Relaxed structures from a DFT study of gaseous SiF3(Me-amd); name: (N,N'-dimethylacetamidinato)trifluorosilane

They can include metastable forms and fragments. An ion may have rearranged or come apart. Learned potentials proposed many of the starting structures.

The neutral form of SiF3(Me-amd) (4 C, 3 F, 9 H, 2 N and 1 Si atoms, singlet), relaxed in ωB97X-D3(BJ):
19
pbc="F F F"
Si 0.905 1.606 -0.411
F 2.414 2.062 -0.023
F 0.127 2.831 0.27
F 1.04 1.741 -2.002
C 1.985 -0.724 1.147
N 0.997 0.012 0.392
C -0.261 -0.39 0.083
C -0.836 -1.705 0.49
N -0.792 0.577 -0.598
C -2.104 0.681 -1.179
H 2.894 -0.11 1.2
H 1.648 -0.929 2.178
H 2.244 -1.681 0.663
H -0.812 -1.792 1.587
H -0.218 -2.519 0.08
H -1.868 -1.828 0.143
H -2.621 1.566 -0.774
H -2.722 -0.207 -0.978
H -2.02 0.81 -2.27

The cation of SiF3(Me-amd) (4 C, 3 F, 9 H, 2 N and 1 Si atoms, charge +1, doublet), relaxed in ωB97X-D3(BJ):
19
pbc="F F F"
Si 1.093 1.675 -0.139
F 2.144 1.557 1.028
F 0.022 2.826 -0.064
F 1.984 2.091 -1.383
C 0.796 -0.531 -2.21
N 0.513 0.07 -0.921
C -0.274 -0.42 0.034
C -1.052 -1.685 0.021
N -0.198 0.499 1.007
C -0.853 0.471 2.276
H 1.473 0.13 -2.761
H 1.269 -1.516 -2.064
H -0.142 -0.664 -2.772
H -0.738 -2.322 0.863
H -0.914 -2.237 -0.916
H -2.123 -1.46 0.15
H -0.072 0.533 3.056
H -1.484 -0.414 2.426
H -1.445 1.398 2.368

The anion of SiF3(Me-amd) (4 C, 3 F, 9 H, 2 N and 1 Si atoms, charge -1, doublet), relaxed in ωB97X-D3(BJ):
19
pbc="F F F"
Si 0.853 1.363 -0.659
F 2.397 1.903 -0.284
F 0.155 2.787 -0.239
F 1.156 1.429 -2.268
C 1.875 -0.528 1.413
N 0.965 -0.015 0.439
C -0.373 -0.43 0.273
C -0.748 -1.887 0.308
N -0.722 0.398 -0.807
C -2.071 0.85 -0.99
H 2.821 0.029 1.34
H 1.491 -0.415 2.45
H 2.102 -1.604 1.264
H -0.465 -2.36 1.264
H -0.244 -2.445 -0.514
H -1.835 -2.012 0.179
H -2.448 1.473 -0.149
H -2.778 0.005 -1.116
H -2.131 1.462 -1.906

The neutral form of SiF2(Me-amd) (4 C, 2 F, 9 H, 2 N and 1 Si atoms, doublet), relaxed in ωB97X-D3(BJ):
18
pbc="F F F"
Si 0.07 0.01 -2.062
F -0.962 -0.661 -3.144
F -0.093 1.566 -2.469
C 2.362 0.981 0.113
N 1.111 0.453 -0.359
C 0.104 -0.01 0.32
C -0.045 -0.178 1.799
N -0.856 -0.368 -0.563
C -2.12 -0.996 -0.259
H 2.495 0.844 1.198
H 3.196 0.477 -0.4
H 2.432 2.058 -0.113
H -0.925 0.384 2.145
H -0.214 -1.239 2.035
H 0.84 0.174 2.343
H -1.993 -1.945 0.29
H -2.626 -1.217 -1.207
H -2.775 -0.334 0.333

The cation of SiF2(Me-amd) (4 C, 2 F, 9 H, 2 N and 1 Si atoms, charge +1, singlet), relaxed in ωB97X-D3(BJ):
18
pbc="F F F"
Si 0.053 0.107 -1.863
F 0.534 -1.045 -2.794
F -0.374 1.342 -2.709
C 2.33 0.883 0.013
N 1.021 0.417 -0.435
C -0.011 -0.002 0.317
C -0.05 -0.112 1.793
N -0.996 -0.341 -0.534
C -2.326 -0.844 -0.208
H 2.838 0.106 0.601
H 2.94 1.105 -0.871
H 2.232 1.803 0.608
H -1.056 0.118 2.171
H 0.185 -1.155 2.066
H 0.69 0.547 2.262
H -2.256 -1.747 0.416
H -2.837 -1.107 -1.142
H -2.918 -0.075 0.31

The anion of SiF2(Me-amd) (4 C, 2 F, 9 H, 2 N and 1 Si atoms, charge -1, singlet), relaxed in ωB97X-D3(BJ):
18
pbc="F F F"
Si -1.8 0.031 1.228
F -2.268 1.649 1.131
F -1.268 0.124 2.823
C -0.201 -2.492 -0.078
N 0.167 -1.506 -1.076
C 0.229 -0.265 -0.75
C 0.755 0.674 -1.824
N -0.13 0.292 0.466
C 0.552 1.521 0.856
H 0.074 -2.19 0.95
H 0.304 -3.445 -0.323
H -1.287 -2.675 -0.072
H 0.064 1.519 -1.979
H 0.87 0.109 -2.758
H 1.734 1.096 -1.545
H 0.29 2.393 0.228
H 1.651 1.399 0.837
H 0.263 1.764 1.887
